Relaxed structures: Be2SSe

A uniaxial stress strained Be2SSe along [110]. Positive strain is tensile. Indices refer to the conventional cell of the ordered crystal (P-4m2). On the cubic axes of the simpler crystal in which S and Se aren't told apart, [110] is of the type <100>. The atoms and the rest of the lattice relaxed, so that the only stress is the imposed one.

Be2SSe (P-4m2), relaxed in PBEsol+D3(BJ) (GPAW):
{"group": "P-4m2", "cell": {"a": 3.5, "c": 4.945}, "sites": [["Be", "2g", 0, 0.5, 0.2641], ["S", "1c", 0.5, 0.5, 0.5], ["Se", "1a", 0, 0, 0]]}

Be2SSe (P-4m2), -1.6% uniaxial strain along [110], relaxed in r2SCAN (VASP):
{"group": "C222", "cell": {"a": 4.941, "b": 5.045, "c": 5.041}, "sites": [["Be", "4k", 0.25, 0.25, 0.2634], ["S", "2c", 0, 0.5, 0.5], ["Se", "2a", 0, 0, 0]]}

Be2SSe (P-4m2), -1.6% uniaxial strain along [110], relaxed in PBEsol (Quantum ESPRESSO):
{"group": "C222", "cell": {"a": 4.904, "b": 5.008, "c": 5.004}, "sites": [["Be", "4k", 0.25, 0.25, 0.2641], ["S", "2c", 0, 0.5, 0.5], ["Se", "2a", 0, 0, 0]]}

Be2SSe (P-4m2), -1.6% uniaxial strain along [110], relaxed in PBEsol+D3(BJ) (GPAW):
{"group": "C222", "cell": {"a": 4.871, "b": 4.975, "c": 4.97}, "sites": [["Be", "4k", 0.25, 0.25, 0.264], ["S", "2c", 0, 0.5, 0.5], ["Se", "2a", 0, 0, 0]]}

Be2SSe (P-4m2), -0.8% uniaxial strain along [110], relaxed in r2SCAN (VASP):
{"group": "C222", "cell": {"a": 4.981, "b": 5.033, "c": 5.029}, "sites": [["Be", "4k", 0.25, 0.25, 0.2634], ["S", "2c", 0, 0.5, 0.5], ["Se", "2a", 0, 0, 0]]}

Be2SSe (P-4m2), -0.8% uniaxial strain along [110], relaxed in PBEsol (Quantum ESPRESSO):
{"group": "C222", "cell": {"a": 4.944, "b": 4.996, "c": 4.992}, "sites": [["Be", "4k", 0.25, 0.25, 0.2641], ["S", "2c", 0, 0.5, 0.5], ["Se", "2a", 0, 0, 0]]}

Be2SSe (P-4m2), -0.8% uniaxial strain along [110], relaxed in PBEsol+D3(BJ) (GPAW):
{"group": "C222", "cell": {"a": 4.91, "b": 4.962, "c": 4.957}, "sites": [["Be", "4k", 0.25, 0.25, 0.2641], ["S", "2c", 0, 0.5, 0.5], ["Se", "2a", 0, 0, 0]]}

Be2SSe (P-4m2), +0.8% uniaxial strain along [110], relaxed in r2SCAN (VASP):
{"group": "C222", "cell": {"a": 5.01, "b": 5.062, "c": 5.007}, "sites": [["Be", "4k", 0.25, 0.25, 0.7366], ["S", "2c", 0, 0.5, 0.5], ["Se", "2a", 0, 0, 0]]}

Be2SSe (P-4m2), +0.8% uniaxial strain along [110], relaxed in PBEsol (Quantum ESPRESSO):
{"group": "C222", "cell": {"a": 4.972, "b": 5.024, "c": 4.969}, "sites": [["Be", "4k", 0.25, 0.25, 0.7359], ["S", "2c", 0, 0.5, 0.5], ["Se", "2a", 0, 0, 0]]}

Be2SSe (P-4m2), +0.8% uniaxial strain along [110], relaxed in PBEsol+D3(BJ) (GPAW):
{"group": "C222", "cell": {"a": 4.938, "b": 4.99, "c": 4.934}, "sites": [["Be", "4k", 0.25, 0.25, 0.7359], ["S", "2c", 0, 0.5, 0.5], ["Se", "2a", 0, 0, 0]]}

Be2SSe (P-4m2), +1.6% uniaxial strain along [110], relaxed in r2SCAN (VASP):
{"group": "C222", "cell": {"a": 4.999, "b": 5.102, "c": 4.996}, "sites": [["Be", "4k", 0.25, 0.25, 0.7365], ["S", "2c", 0, 0.5, 0.5], ["Se", "2a", 0, 0, 0]]}

Be2SSe (P-4m2), +1.6% uniaxial strain along [110], relaxed in PBEsol (Quantum ESPRESSO):
{"group": "C222", "cell": {"a": 4.961, "b": 5.064, "c": 4.958}, "sites": [["Be", "4k", 0.25, 0.25, 0.7358], ["S", "2c", 0, 0.5, 0.5], ["Se", "2a", 0, 0, 0]]}

Be2SSe (P-4m2), +1.6% uniaxial strain along [110], relaxed in PBEsol+D3(BJ) (GPAW):
{"group": "C222", "cell": {"a": 4.927, "b": 5.029, "c": 4.922}, "sites": [["Be", "4k", 0.25, 0.25, 0.7358], ["S", "2c", 0, 0.5, 0.5], ["Se", "2a", 0, 0, 0]]}

Be2SSe (P-4m2), +1.6% uniaxial strain along [110], other dimensions held, relaxed in r2SCAN (VASP):
{"group": "C222", "cell": {"a": 5.021, "b": 5.102, "c": 5.018}, "sites": [["Be", "4k", 0.25, 0.25, 0.7366], ["S", "2c", 0, 0.5, 0.5], ["Se", "2a", 0, 0, 0]]}

Be2SSe (P-4m2), +1.6% uniaxial strain along [110], other dimensions held, relaxed in PBEsol (Quantum ESPRESSO):
{"group": "C222", "cell": {"a": 4.984, "b": 5.064, "c": 4.98}, "sites": [["Be", "4k", 0.25, 0.25, 0.7359], ["S", "2c", 0, 0.5, 0.5], ["Se", "2a", 0, 0, 0]]}

Be2SSe (P-4m2), +1.6% uniaxial strain along [110], other dimensions held, relaxed in PBEsol+D3(BJ) (GPAW):
{"group": "C222", "cell": {"a": 4.95, "b": 5.029, "c": 4.945}, "sites": [["Be", "4k", 0.25, 0.25, 0.7359], ["S", "2c", 0, 0.5, 0.5], ["Se", "2a", 0, 0, 0]]}
